Relaxed structures from a DFT study of Ti on Ni's site at the 1/2⟨110⟩ edge dislocation in Ni (Fm-3m)

They can include metastable forms and reference structures, such as a clean host or a free molecule. Learned potentials proposed many of the starting structures, and made any amorphous part.

The defect in the dipole's cell (Ni743Ti, net moment 474.8 μB), relaxed in RPBE with the first 500 atoms held:
744
Lattice="39.1815 0 0 0.065 24.6281 2.177 0 0 8.7077" pbc="T T T"
Ni 5.108 1.244 0.644
Ni 7.734 1.296 0.631
Ni 10.379 1.299 0.629
Ni 13.014 1.258 0.639
Ni 31.193 6.863 0.636
Ni 33.701 6.915 0.635
Ni 36.202 7.001 0.634
Ni 38.684 7.111 0.64
Ni 26.06 0.731 0.725
Ni 28.665 0.705 0.728
Ni 31.269 0.728 0.726
Ni 23.46 0.802 0.715
Ni 33.866 0.796 0.716
Ni 20.858 0.911 0.698
Ni 36.464 0.9 0.699
Ni 18.248 1.038 0.679
Ni 39.068 1.021 0.682
Ni 2.495 1.144 0.663
Ni 15.633 1.165 0.658
Ni 1.95 7.242 0.672
Ni 16.267 7.271 0.694
Ni 4.35 7.377 0.751
Ni 13.881 7.39 0.792
Ni 6.726 7.414 0.866
Ni 9.112 7.386 0.933
Ni 11.504 7.396 0.901
Ni 17.029 3.124 1.344
Ni 3.725 3.226 1.322
Ni 14.4 3.247 1.309
Ni 6.372 3.305 1.284
Ni 9.052 3.316 1.261
Ni 11.738 3.307 1.273
Ni 24.807 2.797 1.403
Ni 27.382 2.752 1.409
Ni 29.956 2.751 1.409
Ni 32.53 2.794 1.404
Ni 22.227 2.881 1.39
Ni 35.106 2.874 1.392
Ni 19.637 2.994 1.37
Ni 37.691 2.981 1.375
Ni 1.107 3.103 1.352
Ni 32.411 8.943 1.363
Ni 34.887 9.013 1.372
Ni 37.35 9.117 1.386
Ni 0.614 9.246 1.412
Ni 34.765 15.207 1.408
Ni 3.046 9.382 1.454
Ni 15.171 9.404 1.471
Ni 5.475 9.473 1.51
Ni 12.743 9.474 1.529
Ni 37.196 15.342 1.452
Ni 0.458 15.472 1.48
Ni 2.919 15.581 1.495
Ni 5.393 15.655 1.505
Ni 7.874 15.692 1.512
Ni 10.355 15.694 1.513
Ni 12.835 15.663 1.506
Ni 7.901 9.487 1.557
Ni 10.321 9.48 1.565
Ni 7.706 5.32 1.839
Ni 10.4 5.315 1.826
Ni 4.979 5.29 1.928
Ni 13.115 5.297 1.888
Ni 18.449 5.08 2.047
Ni 2.304 5.186 2.016
Ni 15.824 5.208 1.991
Ni 26.131 4.813 2.101
Ni 28.675 4.793 2.104
Ni 31.219 4.811 2.102
Ni 23.583 4.872 2.093
Ni 33.765 4.868 2.095
Ni 21.026 4.964 2.076
Ni 36.318 4.956 2.081
Ni 38.884 5.065 2.058
Ni 33.618 11.035 2.101
Ni 36.073 11.129 2.122
Ni 38.519 11.255 2.146
Ni 6.521 23.87 2.143
Ni 9.123 23.899 2.14
Ni 11.729 23.88 2.143
Ni 1.777 11.389 2.175
Ni 4.22 11.498 2.208
Ni 13.998 11.509 2.219
Ni 6.668 11.551 2.242
Ni 35.863 17.345 2.189
Ni 38.304 17.478 2.225
Ni 1.602 17.592 2.234
Ni 4.101 17.68 2.233
Ni 6.608 17.737 2.232
Ni 11.627 17.743 2.233
Ni 9.118 17.758 2.233
Ni 30.05 23.306 2.238
Ni 32.679 23.351 2.227
Ni 35.293 23.446 2.207
Ni 37.903 23.568 2.189
Ni 1.325 23.69 2.171
Ni 16.931 23.709 2.169
Ni 3.924 23.797 2.155
Ni 14.329 23.814 2.152
Ni 9.111 11.559 2.261
Ni 11.552 11.55 2.251
Ni 1.19 1.083 2.85
Ni 16.941 1.103 2.846
Ni 3.801 1.199 2.83
Ni 14.324 1.217 2.825
Ni 6.419 1.277 2.813
Ni 9.055 1.302 2.806
Ni 11.7 1.285 2.81
Ni 29.938 6.85 2.813
Ni 32.447 6.885 2.813
Ni 34.953 6.954 2.812
Ni 37.446 7.053 2.812
Ni 0.732 7.174 2.829
Ni 17.476 7.196 2.843
Ni 34.812 13.142 2.85
Ni 27.362 0.712 2.904
Ni 29.968 0.711 2.905
Ni 24.76 0.761 2.898
Ni 32.568 0.757 2.899
Ni 35.164 0.845 2.885
Ni 22.16 0.853 2.884
Ni 19.554 0.973 2.865
Ni 37.765 0.959 2.868
Ni 3.156 7.313 2.882
Ni 15.07 7.342 2.914
Ni 37.253 13.266 2.881
Ni 0.512 13.399 2.909
Ni 2.961 13.516 2.931
Ni 5.305 19.762 2.947
Ni 7.85 19.805 2.942
Ni 10.393 19.809 2.942
Ni 12.938 19.773 2.947
Ni 5.539 7.412 2.986
Ni 12.693 7.405 3.028
Ni 5.42 13.593 2.951
Ni 7.882 13.627 2.967
Ni 10.342 13.628 2.97
Ni 12.802 13.6 2.956
Ni 36.792 19.465 3.01
Ni 0.195 19.583 2.977
Ni 2.755 19.685 2.958
Ni 7.917 7.398 3.088
Ni 10.31 7.385 3.107
Ni 34.149 19.347 3.078
Ni 7.709 3.316 3.446
Ni 10.396 3.313 3.439
Ni 38.988 3.041 3.541
Ni 18.335 3.058 3.535
Ni 2.413 3.166 3.515
Ni 15.718 3.189 3.505
Ni 5.044 3.275 3.48
Ni 13.074 3.287 3.467
Ni 33.65 8.973 3.544
Ni 28.669 2.746 3.586
Ni 23.518 2.835 3.574
Ni 26.095 2.769 3.584
Ni 31.243 2.767 3.585
Ni 33.817 2.83 3.576
Ni 20.934 2.935 3.558
Ni 36.397 2.925 3.561
Ni 36.121 9.061 3.555
Ni 38.576 9.179 3.574
Ni 1.832 9.315 3.608
Ni 35.98 15.273 3.609
Ni 38.416 15.409 3.645
Ni 3.975 21.765 3.647
Ni 6.55 21.832 3.638
Ni 11.697 21.841 3.638
Ni 14.274 21.78 3.647
Ni 9.123 21.859 3.636
Ni 4.26 9.437 3.658
Ni 13.957 9.45 3.677
Ni 6.689 9.487 3.714
Ni 9.111 9.482 3.743
Ni 11.531 9.481 3.729
Ni 1.686 15.53 3.666
Ni 4.155 15.623 3.677
Ni 6.633 15.678 3.686
Ni 9.115 15.697 3.69
Ni 11.595 15.683 3.687
Ni 32.739 21.32 3.747
Ni 35.373 21.423 3.711
Ni 37.983 21.548 3.684
Ni 1.394 21.666 3.663
Ni 9.055 5.318 4.001
Ni 11.751 5.312 4.023
Ni 6.346 5.315 4.052
Ni 14.48 5.262 4.12
Ni 19.742 5.019 4.241
Ni 37.598 5.008 4.248
Ni 0.997 5.125 4.218
Ni 17.145 5.144 4.201
Ni 3.63 5.245 4.156
Ni 24.858 4.838 4.275
Ni 27.404 4.798 4.28
Ni 29.947 4.797 4.28
Ni 32.491 4.835 4.277
Ni 22.306 4.915 4.263
Ni 35.04 4.909 4.266
Ni 34.847 11.077 4.288
Ni 37.297 11.19 4.31
Ni 0.557 11.322 4.337
Ni 34.66 17.274 4.329
Ni 2.625 23.747 4.339
Ni 5.222 23.839 4.325
Ni 15.63 23.765 4.337
Ni 7.821 23.89 4.318
Ni 10.426 23.895 4.318
Ni 13.029 23.852 4.323
Ni 2.998 11.449 4.368
Ni 5.444 11.532 4.402
Ni 12.774 11.536 4.413
Ni 7.89 11.559 4.431
Ni 10.331 11.557 4.436
Ni 37.078 17.414 4.389
Ni 0.359 17.538 4.409
Ni 2.849 17.64 4.411
Ni 5.354 17.713 4.409
Ni 12.881 17.723 4.41
Ni 7.863 17.752 4.409
Ni 10.373 17.755 4.41
Ni 31.367 23.322 4.411
Ni 33.986 23.393 4.394
Ni 36.598 23.506 4.375
Ni 18.234 23.647 4.355
Ni 39.206 23.63 4.357
Ni 18.248 1.038 5.032
Ni 39.068 1.021 5.036
Ni 2.495 1.144 5.017
Ni 5.109 1.244 4.998
Ni 15.633 1.165 5.012
Ni 7.734 1.296 4.985
Ni 10.379 1.299 4.983
Ni 13.014 1.258 4.993
Ni 31.193 6.863 4.99
Ni 33.701 6.915 4.989
Ni 36.202 7.001 4.988
Ni 38.684 7.111 4.994
Ni 1.95 7.242 5.026
Ni 16.267 7.271 5.048
Ni 36.033 13.2 5.043
Ni 26.06 0.731 5.079
Ni 28.665 0.706 5.082
Ni 31.269 0.728 5.08
Ni 23.46 0.802 5.069
Ni 33.866 0.796 5.069
Ni 20.858 0.911 5.052
Ni 36.464 0.9 5.053
Ni 4.35 7.376 5.105
Ni 13.881 7.39 5.146
Ni 38.473 13.333 5.073
Ni 1.735 13.461 5.097
Ni 4.189 13.56 5.118
Ni 6.651 13.615 5.137
Ni 9.112 13.63 5.148
Ni 11.572 13.618 5.142
Ni 1.477 19.636 5.143
Ni 4.031 19.727 5.128
Ni 14.212 19.741 5.128
Ni 6.578 19.788 5.12
Ni 9.122 19.812 5.119
Ni 11.665 19.796 5.121
Ni 6.726 7.414 5.22
Ni 35.48 19.403 5.214
Ni 38.089 19.525 5.168
Ni 9.112 7.386 5.287
Ni 11.504 7.395 5.255
Ni 6.372 3.305 5.638
Ni 9.051 3.316 5.615
Ni 11.738 3.307 5.626
Ni 22.227 2.881 5.744
Ni 35.106 2.874 5.746
Ni 19.637 2.994 5.724
Ni 37.691 2.981 5.728
Ni 1.107 3.103 5.706
Ni 17.029 3.124 5.698
Ni 3.725 3.226 5.675
Ni 14.4 3.247 5.663
Ni 32.411 8.943 5.716
Ni 34.887 9.013 5.726
Ni 37.35 9.117 5.739
Ni 24.807 2.797 5.757
Ni 27.382 2.752 5.762
Ni 29.956 2.751 5.763
Ni 32.53 2.794 5.758
Ni 0.614 9.246 5.765
Ni 3.046 9.382 5.808
Ni 15.171 9.404 5.825
Ni 34.765 15.207 5.761
Ni 37.196 15.342 5.806
Ni 0.458 15.472 5.834
Ni 2.919 15.581 5.849
Ni 0.1 21.609 5.85
Ni 2.686 21.719 5.832
Ni 15.564 21.736 5.831
Ni 5.263 21.803 5.819
Ni 12.985 21.815 5.818
Ni 7.837 21.851 5.813
Ni 10.41 21.855 5.814
Ni 5.475 9.473 5.864
Ni 7.901 9.487 5.911
Ni 10.321 9.48 5.919
Ni 12.743 9.474 5.883
Ni 5.393 15.655 5.858
Ni 7.874 15.692 5.866
Ni 10.355 15.694 5.867
Ni 12.835 15.663 5.86
Ni 34.06 21.365 5.905
Ni 36.681 21.485 5.874
Ni 7.706 5.32 6.193
Ni 10.4 5.315 6.18
Ni 13.115 5.297 6.241
Ni 15.824 5.208 6.345
Ni 4.98 5.29 6.282
Ni 23.583 4.872 6.447
Ni 33.765 4.868 6.449
Ni 21.026 4.964 6.43
Ni 36.318 4.956 6.435
Ni 18.449 5.08 6.401
Ni 38.884 5.065 6.412
Ni 2.304 5.186 6.37
Ni 26.131 4.813 6.455
Ni 28.675 4.793 6.458
Ni 31.219 4.811 6.456
Ni 33.618 11.035 6.455
Ni 36.073 11.129 6.476
Ni 38.519 11.255 6.5
Ni 1.777 11.389 6.529
Ni 35.863 17.345 6.543
Ni 37.903 23.568 6.542
Ni 1.325 23.69 6.525
Ni 16.931 23.709 6.523
Ni 3.924 23.797 6.508
Ni 14.329 23.814 6.506
Ni 6.521 23.87 6.497
Ni 9.123 23.899 6.494
Ni 11.729 23.88 6.496
Ni 4.22 11.498 6.562
Ni 13.998 11.509 6.572
Ni 6.668 11.551 6.596
Ni 9.111 11.559 6.614
Ni 11.552 11.55 6.605
Ni 38.304 17.478 6.579
Ni 1.602 17.592 6.588
Ni 4.101 17.68 6.587
Ni 6.608 17.737 6.586
Ni 11.627 17.743 6.587
Ni 9.118 17.758 6.587
Ni 30.05 23.306 6.592
Ni 32.679 23.351 6.581
Ni 35.293 23.446 6.561
Ni 35.164 0.845 7.239
Ni 22.16 0.853 7.238
Ni 19.554 0.973 7.219
Ni 37.765 0.959 7.222
Ni 1.19 1.083 7.204
Ni 16.941 1.103 7.2
Ni 3.801 1.199 7.184
Ni 14.324 1.217 7.179
Ni 6.419 1.277 7.167
Ni 9.056 1.302 7.16
Ni 11.699 1.285 7.164
Ni 29.938 6.85 7.167
Ni 32.447 6.885 7.167
Ni 34.953 6.954 7.166
Ni 37.446 7.053 7.167
Ni 0.732 7.174 7.183
Ni 17.476 7.196 7.197
Ni 3.156 7.313 7.236
Ni 34.812 13.142 7.204
Ni 37.253 13.266 7.235
Ni 27.362 0.712 7.258
Ni 29.968 0.711 7.259
Ni 24.76 0.761 7.252
Ni 32.568 0.757 7.253
Ni 15.07 7.342 7.268
Ni 5.539 7.412 7.34
Ni 0.512 13.399 7.263
Ni 2.961 13.516 7.285
Ni 5.42 13.593 7.305
Ni 7.882 13.627 7.321
Ni 10.342 13.628 7.324
Ni 12.802 13.6 7.31
Ni 0.195 19.583 7.331
Ni 2.755 19.685 7.312
Ni 5.305 19.762 7.3
Ni 7.85 19.805 7.296
Ni 10.393 19.809 7.296
Ni 12.938 19.773 7.301
Ni 7.917 7.398 7.442
Ni 12.694 7.405 7.382
Ni 34.149 19.347 7.432
Ni 36.792 19.465 7.364
Ni 10.31 7.385 7.461
Ni 5.044 3.275 7.834
Ni 7.709 3.316 7.8
Ni 10.396 3.314 7.793
Ni 13.074 3.287 7.821
Ni 28.669 2.746 7.94
Ni 23.518 2.835 7.928
Ni 26.095 2.769 7.938
Ni 31.243 2.767 7.939
Ni 33.817 2.83 7.93
Ni 20.934 2.935 7.912
Ni 36.397 2.925 7.915
Ni 38.988 3.041 7.895
Ni 18.335 3.058 7.889
Ni 2.413 3.167 7.869
Ni 15.718 3.19 7.859
Ni 33.65 8.973 7.898
Ni 36.121 9.061 7.909
Ni 38.576 9.179 7.928
Ni 1.832 9.315 7.962
Ni 4.26 9.437 8.012
Ni 13.957 9.45 8.031
Ni 35.98 15.273 7.963
Ni 38.416 15.409 7.999
Ni 1.686 15.53 8.02
Ni 4.155 15.623 8.031
Ni 6.633 15.678 8.04
Ni 9.115 15.697 8.045
Ni 11.595 15.683 8.042
Ni 37.984 21.548 8.038
Ni 1.394 21.666 8.017
Ni 3.975 21.765 8.001
Ni 6.55 21.832 7.992
Ni 11.697 21.841 7.992
Ni 14.274 21.78 8.001
Ni 9.123 21.859 7.99
Ni 6.689 9.487 8.068
Ni 9.111 9.482 8.098
Ni 11.531 9.481 8.083
Ni 32.739 21.32 8.101
Ni 35.373 21.423 8.065
Ni 6.346 5.315 8.406
Ni 9.054 5.318 8.355
Ni 11.751 5.312 8.377
Ni 3.63 5.245 8.51
Ni 14.48 5.262 8.474
Ni 24.858 4.838 8.629
Ni 27.404 4.798 8.634
Ni 29.947 4.797 8.635
Ni 32.491 4.835 8.631
Ni 22.306 4.915 8.617
Ni 35.04 4.909 8.62
Ni 19.742 5.019 8.595
Ni 37.598 5.008 8.602
Ni 0.997 5.125 8.572
Ni 17.145 5.144 8.556
Ni 34.847 11.077 8.642
Ni 37.297 11.19 8.664
Ni 0.557 11.322 8.691
Ni 2.998 11.449 8.722
Ni 34.66 17.274 8.683
Ni 37.078 17.414 8.743
Ni 33.986 23.393 8.749
Ni 36.598 23.506 8.729
Ni 18.234 23.647 8.709
Ni 39.206 23.63 8.711
Ni 2.625 23.747 8.694
Ni 5.222 23.839 8.679
Ni 15.63 23.765 8.691
Ni 7.821 23.89 8.672
Ni 10.426 23.895 8.672
Ni 13.029 23.852 8.677
Ni 5.444 11.532 8.757
Ni 12.774 11.536 8.767
Ni 7.89 11.559 8.785
Ni 10.331 11.557 8.79
Ni 0.359 17.538 8.763
Ni 2.85 17.64 8.765
Ni 5.354 17.713 8.763
Ni 12.881 17.723 8.764
Ni 7.863 17.752 8.763
Ni 10.373 17.755 8.764
Ni 31.367 23.322 8.765
Ni 36.033 13.2 9.397
Ni 38.473 13.333 9.427
Ni 1.735 13.461 9.452
Ni 4.189 13.56 9.472
Ni 6.651 13.615 9.491
Ni 9.112 13.63 9.502
Ni 11.572 13.618 9.496
Ni 38.089 19.525 9.522
Ni 1.477 19.636 9.497
Ni 4.031 19.727 9.482
Ni 14.212 19.741 9.482
Ni 6.578 19.788 9.475
Ni 9.121 19.812 9.473
Ni 11.665 19.796 9.475
Ni 35.48 19.403 9.569
Ni 36.681 21.485 10.228
Ni 0.1 21.609 10.204
Ni 2.686 21.719 10.186
Ni 15.564 21.736 10.185
Ni 5.263 21.803 10.173
Ni 12.985 21.815 10.173
Ni 7.837 21.851 10.168
Ni 10.41 21.855 10.168
Ni 34.06 21.365 10.259
Ni 28.683 6.847 0.636
Ni 23.667 6.918 0.637
Ni 26.174 6.864 0.637
Ni 21.17 7.008 0.637
Ni 18.698 7.128 0.649
Ni 24.971 8.944 1.365
Ni 27.449 8.913 1.357
Ni 29.93 8.911 1.356
Ni 22.497 9.016 1.377
Ni 20.04 9.131 1.393
Ni 17.599 9.268 1.423
Ni 25.079 15.133 1.368
Ni 32.339 15.127 1.351
Ni 22.625 15.22 1.424
Ni 20.199 15.357 1.449
Ni 17.76 15.489 1.48
Ni 15.304 15.595 1.496
Ni 28.708 17.221 1.935
Ni 26.321 17.203 1.986
Ni 31.095 17.195 1.989
Ni 23.775 11.022 2.118
Ni 26.233 10.991 2.084
Ni 28.695 10.974 2.074
Ni 31.156 10.986 2.082
Ni 21.323 11.142 2.125
Ni 23.937 17.222 2.078
Ni 33.469 17.217 2.103
Ni 18.879 11.272 2.15
Ni 16.441 11.409 2.182
Ni 21.539 17.361 2.179
Ni 19.104 17.494 2.224
Ni 16.629 17.609 2.234
Ni 14.132 17.694 2.234
Ni 27.405 23.309 2.238
Ni 24.774 23.358 2.227
Ni 22.152 23.458 2.209
Ni 19.538 23.584 2.189
Ni 24.92 6.886 2.814
Ni 27.428 6.851 2.813
Ni 22.417 6.959 2.813
Ni 19.93 7.065 2.817
Ni 27.479 13.049 2.786
Ni 29.92 13.045 2.787
Ni 25.034 13.071 2.823
Ni 32.366 13.067 2.815
Ni 22.587 13.149 2.857
Ni 20.147 13.278 2.88
Ni 17.707 13.416 2.909
Ni 15.259 13.531 2.934
Ni 20.638 19.48 3.022
Ni 18.05 19.6 2.981
Ni 15.488 19.702 2.959
Ni 23.298 19.355 3.091
Ni 26.025 19.298 3.182
Ni 28.721 19.288 3.221
Ni 31.426 19.288 3.183
Ni 26.209 8.925 3.537
Ni 28.691 8.907 3.531
Ni 31.171 8.922 3.535
Ni 26.301 15.125 3.503
Ni 28.709 15.124 3.478
Ni 31.126 15.117 3.502
Ni 23.733 8.973 3.551
Ni 21.267 9.071 3.56
Ni 18.816 9.196 3.582
Ni 16.384 9.34 3.622
Ni 23.853 15.164 3.552
Ni 33.552 15.157 3.557
Ni 21.402 15.283 3.604
Ni 18.981 15.424 3.644
Ni 16.535 15.546 3.665
Ni 14.07 15.634 3.678
Ni 24.71 21.331 3.748
Ni 22.068 21.43 3.715
Ni 19.45 21.564 3.688
Ni 16.856 21.684 3.664
Ni 27.383 21.294 3.78
Ni 30.069 21.288 3.779
Ni 27.507 17.218 4.126
Ni 29.902 17.212 4.127
Ni 25.122 17.207 4.201
Ni 32.28 17.19 4.22
Ni 25.005 11.009 4.276
Ni 27.467 10.977 4.252
Ni 29.926 10.976 4.253
Ni 32.388 11.005 4.268
Ni 22.547 11.085 4.296
Ni 20.097 11.201 4.312
Ni 17.659 11.342 4.342
Ni 22.738 17.273 4.306
Ni 15.22 11.466 4.377
Ni 20.329 17.425 4.387
Ni 17.871 17.554 4.408
Ni 15.383 17.655 4.411
Ni 26.087 23.328 4.41
Ni 28.728 23.303 4.416
Ni 23.462 23.401 4.394
Ni 20.846 23.517 4.375
Ni 28.683 6.846 4.99
Ni 23.667 6.918 4.99
Ni 26.174 6.863 4.99
Ni 21.171 7.007 4.99
Ni 18.698 7.127 5.002
Ni 28.701 13.045 4.961
Ni 23.81 13.109 5.019
Ni 26.261 13.053 4.977
Ni 31.143 13.05 4.975
Ni 33.59 13.096 5.009
Ni 21.362 13.204 5.044
Ni 18.926 13.348 5.073
Ni 16.483 13.478 5.099
Ni 14.03 13.571 5.122
Ni 16.768 19.654 5.145
Ni 21.966 19.407 5.226
Ni 19.342 19.539 5.175
Ni 24.68 19.341 5.31
Ni 32.793 19.306 5.309
Ni 27.376 19.291 5.392
Ni 30.069 19.285 5.389
Ni 24.971 8.942 5.72
Ni 27.452 8.906 5.709
Ni 29.932 8.91 5.71
Ni 22.497 9.015 5.731
Ni 20.036 9.124 5.745
Ni 25.079 15.139 5.68
Ni 27.5 15.122 5.663
Ni 29.918 15.119 5.66
Ni 32.339 15.127 5.704
Ni 22.627 15.213 5.739
Ni 17.598 9.267 5.777
Ni 20.199 15.35 5.805
Ni 17.76 15.488 5.831
Ni 15.304 15.595 5.848
Ni 26.049 21.314 5.945
Ni 31.409 21.295 5.942
Ni 23.384 21.376 5.907
Ni 20.759 21.494 5.876
Ni 18.153 21.625 5.851
Ni 28.727 21.29 5.961
Ni 26.305 17.202 6.338
Ni 28.704 17.22 6.289
Ni 31.093 17.194 6.342
Ni 26.245 10.969 6.433
Ni 28.698 10.972 6.427
Ni 31.157 10.985 6.436
Ni 23.928 17.26 6.419
Ni 23.775 11.036 6.459
Ni 21.312 11.116 6.474
Ni 18.876 11.27 6.504
Ni 16.44 11.409 6.536
Ni 33.468 17.216 6.456
Ni 21.545 17.342 6.538
Ni 19.54 23.582 6.542
Ni 19.105 17.491 6.578
Ni 16.63 17.608 6.588
Ni 14.133 17.694 6.587
Ni 27.407 23.312 6.593
Ni 24.772 23.359 6.58
Ni 22.153 23.456 6.561
Ni 27.484 13.044 7.141
Ni 29.924 13.043 7.141
Ni 27.428 6.85 7.167
Ni 24.92 6.886 7.168
Ni 22.417 6.959 7.167
Ni 19.93 7.063 7.171
Ni 22.577 13.129 7.2
Ni 25.045 13.054 7.163
Ni 32.368 13.066 7.168
Ni 20.142 13.274 7.235
Ni 17.704 13.415 7.263
Ni 15.257 13.53 7.287
Ni 18.052 19.599 7.334
Ni 15.488 19.702 7.312
Ni 23.3 19.372 7.444
Ni 20.648 19.474 7.372
Ni 26.022 19.306 7.535
Ni 31.426 19.288 7.536
Ni 28.723 19.288 7.575
Ni 28.728 15.122 7.832
Ni 26.21 8.921 7.892
Ni 28.69 8.908 7.886
Ni 31.171 8.922 7.89
Ni 23.733 8.976 7.902
Ni 21.266 9.066 7.915
Ni 18.818 9.197 7.936
Ni 26.306 15.123 7.85
Ni 31.132 15.117 7.856
Ti 23.856 15.185 7.907
Ni 33.553 15.156 7.91
Ni 16.385 9.34 7.976
Ni 21.399 15.283 7.963
Ni 18.963 15.425 7.998
Ni 16.529 15.547 8.019
Ni 14.07 15.634 8.032
Ni 19.454 21.562 8.039
Ni 16.857 21.684 8.017
Ni 24.709 21.334 8.103
Ni 27.384 21.294 8.135
Ni 30.07 21.289 8.133
Ni 22.066 21.438 8.068
Ni 27.52 17.215 8.474
Ni 29.907 17.213 8.481
Ni 25.005 11.005 8.626
Ni 27.464 10.979 8.608
Ni 29.925 10.976 8.607
Ni 32.387 11.005 8.622
Ni 22.547 11.079 8.647
Ni 25.149 17.234 8.575
Ni 32.284 17.191 8.575
Ni 20.101 11.204 8.668
Ni 17.66 11.343 8.697
Ni 15.22 11.466 8.731
Ni 22.73 17.317 8.677
Ni 20.321 17.426 8.739
Ni 23.462 23.403 8.749
Ni 20.844 23.52 8.728
Ni 17.867 17.556 8.763
Ni 15.381 17.656 8.765
Ni 26.087 23.328 8.765
Ni 28.729 23.304 8.771
Ni 28.699 13.046 9.314
Ni 26.252 13.062 9.327
Ni 31.142 13.051 9.329
Ni 23.81 13.085 9.379
Ni 33.589 13.096 9.363
Ni 21.373 13.216 9.395
Ni 18.929 13.349 9.426
Ni 16.485 13.478 9.453
Ni 14.031 13.57 9.476
Ni 19.34 19.542 9.528
Ni 16.766 19.655 9.499
Ni 21.949 19.444 9.592
Ni 24.642 19.328 9.674
Ni 27.373 19.289 9.741
Ni 30.069 19.287 9.743
Ni 32.792 19.307 9.663
Ni 27.502 15.124 10.013
Ni 29.918 15.12 10.016
Ni 20.751 21.505 10.233
Ni 18.151 21.627 10.205
Ni 26.042 21.304 10.297
Ni 28.725 21.289 10.315
Ni 31.408 21.296 10.296
Ni 23.383 21.383 10.265
